Relaxed surfaces of NbGaSi (Fdd2)

Miller indices refer to the conventional cell with roughly a = 4.9 Å, b = 8.8 Å, c = 8.4 Å. A slab's termination, or an adsorbate's site, needn't be the most stable one. Unless it was free, the lattice is the bulk crystal's, which may come from another functional.

A (111) slab (16 Ga, 16 Nb and 16 Si atoms), relaxed in r2SCAN with the first 20 atoms held:
48
Lattice="5.0613 0 0 2.4658 9.5218 0 0 0 30.2452" pbc="T T F"
Si 2.596 3.039 12.524
Si 3.828 7.8 12.524
Nb 5.126 3.662 12.843
Nb 6.359 8.423 12.843
Nb 1.363 0.786 13.81
Nb 2.596 5.546 13.81
Ga 3.893 1.46 14.156
Ga 5.126 6.221 14.156
Ga 1.363 3.345 15.123
Ga 2.596 8.106 15.123
Si 3.893 3.932 15.424
Si 5.126 8.693 15.424
Si 5.191 1.056 16.39
Si 6.424 5.817 16.39
Nb 2.66 1.679 16.71
Nb 3.893 6.44 16.71
Nb 5.191 3.564 17.676
Nb 6.424 8.324 17.676
Ga 2.66 4.238 18.022
Ga 3.893 8.999 18.022
Ga 4.453 2.41 6.874
Si 1.748 3.259 7.998
Si 2.65 8.059 8.111
Si 3.666 0.339 8.612
Si 5.003 4.935 8.865
Nb 1.183 0.895 8.96
Nb 2.474 5.636 8.984
Nb 5.062 7.483 9.731
Nb 3.827 2.767 9.876
Ga 1.296 3.369 10.442
Ga 2.522 8.182 10.487
Ga 2.561 0.54 11.211
Ga 3.777 5.339 11.273
Si 5.081 1.136 11.545
Si 6.298 5.913 11.528
Ga 4.027 1.355 18.992
Ga 5.189 6.125 18.989
Si 1.497 1.982 19.222
Si 2.649 6.701 19.255
Si 5.256 8.605 20.152
Si 3.914 3.926 20.44
Nb 1.425 4.471 20.575
Nb 2.741 9.185 20.685
Nb 2.659 1.563 21.432
Nb 3.906 6.406 21.425
Ga 5.248 2.241 21.639
Ga 6.454 6.897 21.892
Ga 4.774 8.703 22.631

A (111) slab (8 Ga, 8 Nb and 8 Si atoms), relaxed in r2SCAN with the first 9 atoms held:
24
Lattice="4.9179 0 0 -1.2688 4.8997 0 0 0 29.2786" pbc="T T F"
Si 1.326 1.751 12.524
Nb 0.088 4.045 12.843
Nb 3.816 1.122 13.81
Ga 2.528 3.403 14.156
Ga 1.338 0.481 15.123
Si 0.135 2.783 15.424
Si 2.594 4.761 16.39
Nb 2.626 2.155 16.71
Nb 0.167 4.132 17.676
Ga 1.601 3.915 7.273
Si 1.305 1.431 7.834
Nb 3.751 1.02 8.918
Si 3.699 3.659 9.008
Nb 1.235 3.048 10.008
Ga 1.319 0.463 10.318
Ga 3.703 2.309 11.283
Si 2.532 4.657 11.569
Ga 0.146 1.518 18.044
Ga 2.606 3.508 18.993
Si 2.666 0.908 19.226
Si 0.16 2.817 20.442
Nb 0.275 0.284 20.577
Nb 2.679 2.13 21.41
Ga 1.494 4.489 21.697

A (100) slab (20 Ga, 20 Nb and 20 Si atoms), relaxed in r2SCAN:
60
Lattice="8.4726 0 0 0 8.8038 0 0 0 27.2699" pbc="T T F"
Nb 0.04 8.726 7.609
Ga 2.608 0.505 7.68
Si 6.081 8.194 8.118
Ga 0.743 2.265 8.538
Si 7.826 6.494 8.633
Nb 6.46 2.095 8.722
Nb 1.958 6.817 8.707
Ga 4.543 6.169 8.774
Si 3.884 2.29 8.9
Ga 2.672 4.441 9.678
Si 5.787 4.292 9.905
Nb 8.436 4.383 9.885
Nb 4.238 8.698 9.888
Si 1.359 0.058 10.015
Ga 7.219 0.055 10.144
Nb 2.183 2.262 11.095
Nb 6.232 6.575 11.071
Ga 5.047 2.119 11.202
Si 7.803 2.238 11.206
Ga 0.682 6.601 11.166
Si 3.413 6.617 11.192
Nb 4.206 4.391 12.304
Ga 2.876 0.035 12.431
Si 1.387 4.408 12.358
Ga 7.094 4.428 12.375
Nb -0.001 0.004 12.461
Si 5.63 8.759 12.454
Ga 0.821 2.201 13.635
Si 3.565 2.201 13.635
Nb 6.382 2.201 13.635
Nb 2.069 6.603 13.635
Ga 4.933 6.603 13.635
Si 7.714 6.603 13.635
Nb -0.001 4.398 14.809
Ga 2.876 4.367 14.839
Si 5.63 4.447 14.816
Si 1.387 8.798 14.912
Ga 7.094 8.778 14.895
Nb 4.206 0.011 14.966
Si 7.803 2.164 16.064
Ga 5.047 2.283 16.068
Ga 0.682 6.605 16.104
Si 3.413 6.588 16.078
Nb 2.183 2.14 16.175
Nb 6.232 6.63 16.199
Ga 7.219 4.347 17.126
Si 1.359 4.344 17.255
Nb 8.436 0.019 17.385
Si 5.787 0.109 17.365
Nb 4.238 4.508 17.382
Ga 2.672 8.764 17.592
Si 3.884 2.111 18.37
Nb 6.46 2.307 18.548
Ga 4.543 7.036 18.496
Nb 1.958 6.388 18.563
Si 7.826 6.712 18.637
Ga 0.743 2.136 18.732
Si 6.081 5.011 19.152
Ga 2.608 3.897 19.59
Nb 0.04 4.48 19.661
